Relaxed structures from a DFT study of a free-standing 0.46 nm diameter [110] nanowire of CoSi2 (Fm-3m); 5 atoms per repeat

They can include metastable forms, forms that only their symmetry keeps from distorting, and reference structures, such as a clean host or a free molecule. Many lattices were held, and may come from another functional.

A wire (2 Co and 3 Si atoms), relaxed in PBEsol:
5
Lattice="3.757 0 0 0 15.5 0 0 -7.75 13.4234" pbc="T F F"
Si 1.878 1.846 6.273
Si 0 4.936 6.251
Co 0 2.791 6.74
Co 1.878 5.933 6.854
Si 1.878 3.869 7.441

A wire (2 Co and 3 Si atoms, net moment 0.3 μB), relaxed in r2SCAN:
5
Lattice="3.757 0 0 0 15.5 0 0 -7.75 13.4234" pbc="T F F"
Si 1.878 1.775 6.264
Si 0 4.983 6.331
Co 0 2.781 6.757
Co 1.878 5.985 6.823
Si 1.878 3.851 7.382
